Relaxed surfaces of SiTe9Li5Cu5Na4 (C2221)

Miller indices refer to the conventional cell with roughly a = 57.6 Å, b = 6.2 Å, c = 6.1 Å. A slab's termination, or an adsorbate's site, needn't be the most stable one. Unless it was free, the lattice is the bulk crystal's, which may come from another functional.

A (100) slab (10 Cu, 10 Li, 8 Na, 2 Si and 18 Te atoms), relaxed in r2SCAN with the first 28 atoms held:
48
Lattice="6.198 0 0 0 6.2718 0 0 0 41.365" pbc="T T F"
Na 1.546 1.571 12.203
Na 4.652 4.701 12.203
Na 4.642 1.563 14.58
Na 1.555 4.709 14.58
Te 1.535 1.578 15.391
Te 4.663 4.694 15.391
Cu 3.099 0 16.922
Li 0 0 17.014
Cu 0 3.136 16.977
Li 3.099 3.136 16.996
Te 4.603 1.538 18.538
Te 1.595 4.734 18.538
Li 0 3.136 19.94
Cu 0 0 20.128
Li 3.099 0 20.131
Cu 3.099 3.136 20.182
Te 1.465 1.605 21.621
Te 4.733 4.667 21.621
Si 0 3.136 23.017
Te 4.648 1.565 24.267
Te 1.549 4.707 24.267
Si 3.099 3.136 25.518
Te 1.634 1.605 26.914
Te 4.564 4.667 26.914
Li 0 0 28.403
Cu 3.099 0 28.406
Cu 0 3.136 28.353
Li 3.099 3.136 28.595
Na 4.648 1.568 7.55
Na 1.55 4.704 7.55
Te 1.549 1.569 8.192
Te 4.649 4.703 8.192
Cu 0 0 9.808
Li 3.099 0 9.815
Li 0 3.136 9.817
Cu 3.099 3.136 9.808
Te 4.647 1.567 11.399
Te 1.551 4.705 11.399
Te 4.693 1.538 29.997
Te 1.505 4.734 29.997
Li 3.099 0 31.516
Li 0 3.136 31.533
Cu 0 0 31.612
Cu 3.099 3.136 31.567
Te 1.563 1.577 33.176
Te 4.635 4.694 33.176
Na 4.654 1.564 33.835
Na 1.544 4.708 33.835

A (510) slab (20 Cu, 20 Li, 16 Na, 4 Si and 36 Te atoms), relaxed in r2SCAN:
96
Lattice="6.198 0 0 0 32.8988 0 0 0 25.6394" pbc="T T F"
Te 1.322 22.622 7.346
Te 1.655 9.454 7.376
Na 4.701 8.778 7.667
Li 0.156 11.606 8.03
Li 6.07 24.813 7.988
Te 4.577 1.568 8.06
Na 1.537 0.893 8.352
Cu 2.822 11.418 8.486
Te 1.712 13.762 8.512
Te 4.576 20.191 8.618
Li 6.086 3.673 8.663
Te 1.724 26.675 8.681
Cu 2.683 24.253 8.779
Na 1.663 6.78 8.926
Cu 3.491 3.637 9.113
Li 6.142 15.671 9.11
Te 4.749 5.921 9.2
Si 0.003 22.012 9.353
Li 0.073 28.644 9.351
Na 4.554 31.826 9.629
Cu 2.746 15.643 9.889
Te 1.569 17.875 9.937
Cu 2.68 28.684 9.938
Te 1.449 30.931 9.918
Te 4.739 10.939 10.154
Te 4.76 23.949 10.222
Na 1.542 10.067 10.586
Cu 0.176 13.043 10.613
Si 3.08 19.842 10.621
Li 3.12 13.055 10.715
Cu 0.139 26.007 10.735
Te 1.572 3.137 10.774
Li 3.13 26.055 10.895
Na 4.745 2.264 11.265
Cu 0.03 5.264 11.396
Li 3.197 5.251 11.394
Te 4.77 15.149 11.385
Te 1.478 21.63 11.396
Te 4.664 28.2 11.461
Na 4.708 8.075 11.662
Cu 6.156 17.402 11.98
Te 1.615 7.366 12.091
Li 3.13 17.177 12.095
Li 3.105 30.332 12.092
Cu 0.018 30.361 12.127
Na 1.581 0.275 12.345
Te 4.541 19.382 12.649
Te 4.672 32.447 12.769
Te 1.573 12.427 12.871
Te 1.442 25.492 12.99
Na 4.68 11.7 13.295
Te 4.714 4.609 13.549
Li 0.006 14.542 13.548
Cu 3.117 14.513 13.512
Li 0.031 27.697 13.545
Cu 3.057 27.472 13.659
Na 1.609 3.9 13.977
Li 0.098 6.723 14.245
Cu 3.129 6.711 14.243
Te 1.565 16.673 14.178
Te 4.577 23.244 14.244
Te 1.671 29.725 14.254
Na 1.646 9.711 14.375
Li 0.031 18.819 14.745
Te 4.671 8.837 14.866
Cu 3.238 18.867 14.905
Li 0.021 31.819 14.925
Si 6.179 25.031 15.018
Cu 3.275 31.831 15.027
Na 4.64 1.908 15.053
Te 1.661 20.925 15.417
Te 1.64 1.036 15.485
Te 4.548 13.943 15.722
Cu 5.779 16.19 15.701
Te 4.668 26.998 15.702
Cu 5.845 29.23 15.75
Na 1.455 13.048 16.01
Li 3.172 16.229 16.289
Si 3.102 22.861 16.286
Te 1.65 6.054 16.439
Cu 0.393 8.338 16.526
Li 3.043 29.203 16.529
Na 4.762 5.194 16.714
Cu 5.782 20.621 16.861
Li 2.987 8.302 16.976
Te 4.823 18.198 16.959
Te 1.477 24.682 17.021
Te 4.811 31.112 17.128
Cu 5.921 0.557 17.154
Na 4.636 11.082 17.287
Li 3.255 0.369 17.609
Te 1.478 10.406 17.58
Li 2.971 20.061 17.652
Na 1.602 3.197 17.972
Te 4.754 2.52 18.263
Te 4.421 22.252 18.294

A (710) slab (30 Cu, 30 Li, 24 Na, 6 Si and 54 Te atoms), relaxed in r2SCAN with the first 80 atoms held:
144
Lattice="6.198 0 0 0 36.3091 0 0 0 31.6649" pbc="T T F"
Na 1.546 16.247 11.681
Te 4.65 21.319 11.764
Te 4.634 26.389 11.841
Li 3.099 28.636 12.117
Cu 0 28.562 12.173
Na 1.543 25.752 12.344
Te 1.465 4.974 12.406
Te 4.694 30.779 12.42
Li 0 7.239 12.609
Cu 0 33.055 12.699
Cu 3.099 7.046 12.756
Li 3.099 32.862 12.846
Te 1.595 9.322 13.035
Te 4.564 35.127 13.049
Na 4.642 14.349 13.112
Li 0 11.465 13.338
Cu 3.099 11.539 13.282
Te 1.535 13.712 13.614
Te 1.551 18.782 13.692
Na 4.645 23.853 13.774
Te 4.648 2.842 13.974
Cu 0 20.998 13.977
Li 3.099 20.999 13.976
Na 4.652 18.14 14.174
Te 1.548 23.216 14.263
Te 1.564 28.297 14.355
Si 0 4.788 14.47
Li 0 30.517 14.626
Cu 3.099 30.502 14.637
Te 4.733 6.826 14.845
Na 4.654 27.641 14.834
Te 1.504 32.712 14.967
Cu 0 8.985 15.221
Li 3.099 8.982 15.223
Li 0 34.91 15.228
Cu 3.099 34.908 15.23
Te 4.603 11.181 15.484
Te 1.634 0.758 15.606
Na 1.555 16.251 15.617
Cu 0 13.391 15.814
Li 3.099 13.376 15.825
Si 3.099 2.796 15.981
Te 4.663 15.596 16.096
Te 4.647 20.677 16.188
Na 1.553 25.753 16.277
Te 1.549 4.741 16.477
Li 0 22.893 16.475
Cu 3.099 22.895 16.474
Na 1.546 20.039 16.677
Te 4.65 25.111 16.759
Te 4.634 30.181 16.837
Li 3.099 32.428 17.113
Cu 0 32.354 17.169
Na 1.543 29.543 17.339
Te 1.465 8.766 17.402
Te 4.694 34.571 17.416
Li 0 11.031 17.605
Cu 0 0.538 17.695
Li 3.099 0.345 17.842
Cu 3.099 10.838 17.752
Te 4.564 2.609 18.045
Te 1.595 13.114 18.031
Na 4.642 18.141 18.107
Li 0 15.257 18.334
Cu 3.099 15.331 18.278
Te 1.535 17.504 18.61
Te 1.551 22.574 18.687
Na 4.645 27.645 18.77
Te 4.648 6.634 18.97
Cu 0 24.79 18.973
Li 3.099 24.791 18.972
Na 4.652 21.932 19.17
Te 1.548 27.008 19.259
Te 1.564 32.089 19.351
Si 0 8.58 19.465
Li 0 34.309 19.622
Cu 3.099 34.294 19.633
Te 4.733 10.617 19.841
Na 4.654 31.433 19.83
Te 1.504 0.194 19.963
Te 1.339 1.208 7.31
Li 6.095 3.48 7.584
Te 1.739 5.437 7.959
Li 0.09 7.476 8.338
Na 4.517 10.462 8.305
Cu 2.697 3.06 8.447
Te 1.422 9.845 8.563
Cu 2.647 7.633 8.927
Te 4.585 35.332 8.951
Te 1.593 24.549 9.286
Si 0.017 0.933 9.388
Li 0.061 26.75 9.647
Na 4.634 23.881 9.729
Te 4.778 2.989 9.92
Te 1.587 28.96 9.884
Cu 0.169 5.092 10.104
Cu 2.76 26.668 10.071
Li 6.084 30.989 10.109
Li 3.134 5.16 10.245
Te 4.653 7.374 10.467
Te 1.562 33.267 10.58
Na 1.536 12.321 10.661
Li 3.092 9.562 10.87
Cu 6.186 9.611 10.867
Cu 2.679 31.032 10.862
Si 3.089 35.295 10.983
Te 4.643 11.799 11.088
Te 4.554 16.851 11.161
Na 1.576 22.175 11.274
Te 1.496 0.883 11.467
Li 6.046 19.036 11.499
Cu 3.416 19.029 11.89
Cu 5.806 12.878 19.604
Li 0.012 2.412 20.222
Cu 3.264 2.467 20.342
Li 3.012 12.863 20.324
Cu 5.848 17.227 20.383
Te 1.681 4.563 20.536
Te 4.681 14.928 20.574
Na 1.538 19.953 20.593
Li 3.173 17.153 20.808
Si 3.141 6.614 21.036
Te 4.698 19.373 21.123
Te 4.656 24.48 21.185
Na 1.593 29.622 21.206
Te 1.525 8.534 21.477
Li 0.044 26.696 21.468
Cu 3.082 26.675 21.457
Na 1.557 23.938 21.629
Cu 5.735 36.25 21.553
Te 4.614 28.876 21.827
Te 4.509 34.035 21.892
Cu 5.801 4.492 22.014
Li 3.138 0.08 22.104
Na 1.406 33.2 22.338
Te 4.809 2.124 22.501
Li 2.991 4.1 22.88
Te 4.452 6.362 23.127
Cu 0.341 28.609 23.531
Te 1.597 26.345 23.77
Na 4.571 31.443 23.875
Na 4.708 25.752 23.994
Li 2.907 28.663 23.975
Te 1.409 30.824 24.28

A (910) slab (30 Cu, 30 Li, 24 Na, 6 Si and 54 Te atoms), relaxed in r2SCAN with the first 48 atoms held:
144
Lattice="6.198 0 0 0 40.4109 0 0 0 27.1406" pbc="T T F"
Te 4.634 0.104 11.907
Li 3.099 2.368 11.903
Te 4.694 4.532 11.939
Cu 0 6.825 11.935
Na 1.553 36.051 11.899
Cu 0 2.301 11.968
Te 4.564 8.924 12.026
Li 3.099 6.652 12.104
Te 4.648 13.032 12.446
Na 1.555 26.541 12.419
Te 4.647 31.003 12.438
Li 0 33.239 12.449
Cu 3.099 33.24 12.448
Te 4.65 35.474 12.457
Na 1.543 39.944 12.484
Si 0 15.024 12.697
Te 4.733 17.093 12.818
Cu 0 19.282 12.924
Li 3.099 19.279 12.926
Te 4.603 21.494 12.914
Cu 0 23.727 12.967
Li 3.099 23.713 12.981
Te 4.663 25.95 12.975
Na 1.546 30.431 13.002
Na 4.645 38.238 14.139
Te 1.564 2.308 14.166
Li 0 4.545 14.16
Cu 3.099 4.531 14.173
Te 1.504 6.764 14.227
Li 0 8.979 14.215
Cu 3.099 8.977 14.217
Te 1.634 11.166 14.323
Si 3.099 13.234 14.444
Na 4.654 1.717 14.722
Te 1.549 15.226 14.695
Na 4.642 28.725 14.656
Te 1.551 33.195 14.684
Cu 0 35.429 14.693
Li 3.099 35.43 14.692
Te 1.548 37.666 14.703
Li 0 21.606 15.037
Te 1.465 19.334 15.115
Cu 3.099 21.433 15.206
Te 1.595 23.726 15.201
Li 0 25.89 15.238
Cu 3.099 25.957 15.173
Te 1.535 28.154 15.234
Na 4.652 32.617 15.242
Te 4.679 0.319 7.345
Li 2.974 2.517 7.417
Te 4.544 4.661 7.433
Te 4.695 36.281 7.379
Li 3.162 38.523 7.411
Na 1.613 31.596 7.57
Te 5.113 12.942 7.651
Te 4.513 26.64 7.921
Te 4.699 31.143 7.857
Cu 5.831 38.489 7.928
Te 4.703 8.75 7.977
Li 5.997 28.821 7.952
Na 1.537 35.765 7.99
Cu 5.703 2.52 8.12
Na 1.417 22.092 8.064
Te 4.569 17.067 8.356
Te 4.534 21.506 8.41
Cu 3.448 28.932 8.398
Li 3.103 19.197 8.488
Na 1.493 26.183 8.535
Si 5.604 10.905 8.933
Cu 5.83 14.953 8.957
Cu 5.69 19.299 9.056
Cu 3.166 0.227 9.54
Na 4.673 33.978 9.477
Li 6.109 0.238 9.639
Cu 3.157 4.635 9.591
Li 6.041 4.668 9.589
Te 1.562 38.471 9.647
Te 1.524 2.437 9.737
Te 1.604 6.756 9.836
Li 3.356 13.04 9.825
Si 3.106 8.75 9.933
Na 4.582 24.399 10.028
Te 1.516 28.931 10.115
Te 1.634 10.847 10.19
Li 3.195 31.121 10.188
Cu 6.118 31.128 10.182
Te 1.564 33.331 10.184
Na 4.569 37.698 10.311
Li 6.141 17.206 10.507
Cu 3.231 17.144 10.618
Te 1.52 15.037 10.658
Te 1.555 19.381 10.693
Cu 3.11 21.612 10.687
Li 6.098 21.555 10.724
Te 1.495 23.78 10.713
Na 4.692 28.158 10.824
Na 1.593 0.1 16.317
Te 4.594 4.478 16.427
Li 2.999 6.704 16.417
Te 4.654 8.877 16.447
Cu 0.011 6.646 16.454
Cu 0.132 11.114 16.523
Te 4.619 13.221 16.483
Li 3.042 11.052 16.634
Na 1.47 30.971 16.83
Te 4.733 17.411 16.951
Te 4.663 35.338 16.956
Li 0.096 37.548 16.952
Cu 3.019 37.541 16.959
Te 4.615 39.738 17.026
Na 1.483 3.859 17.112
Si 0.007 19.508 17.207
Li 0.257 15.218 17.316
Te 4.703 21.502 17.304
Te 4.623 25.821 17.404
Cu 0.058 23.623 17.55
Li 3.01 28.02 17.502
Te 4.661 30.198 17.493
Li 2.942 23.59 17.552
Cu 0.067 28.031 17.6
Na 1.574 34.691 17.664
Cu 2.591 8.959 18.084
Cu 2.731 13.305 18.184
Si 2.505 17.353 18.207
Na 4.592 2.075 18.606
Te 1.435 6.752 18.731
Li 0.004 9.062 18.652
Cu 0.349 39.737 18.743
Te 1.47 11.191 18.785
Cu 2.604 25.738 19.021
Na 4.516 6.166 19.077
Te 1.415 1.618 19.22
Te 1.604 19.508 19.163
Cu 2.732 30.18 19.213
Na 4.636 32.904 19.151
Li 2.898 39.848 19.188
Te 1.6 37.526 19.284
Te 2.014 15.316 19.489
Na 4.712 37.073 19.57
Te 1.445 23.597 19.707
Li 6.073 25.741 19.723
Li 0.063 30.146 19.73
Te 1.58 27.939 19.796
Te 1.596 32.388 19.761
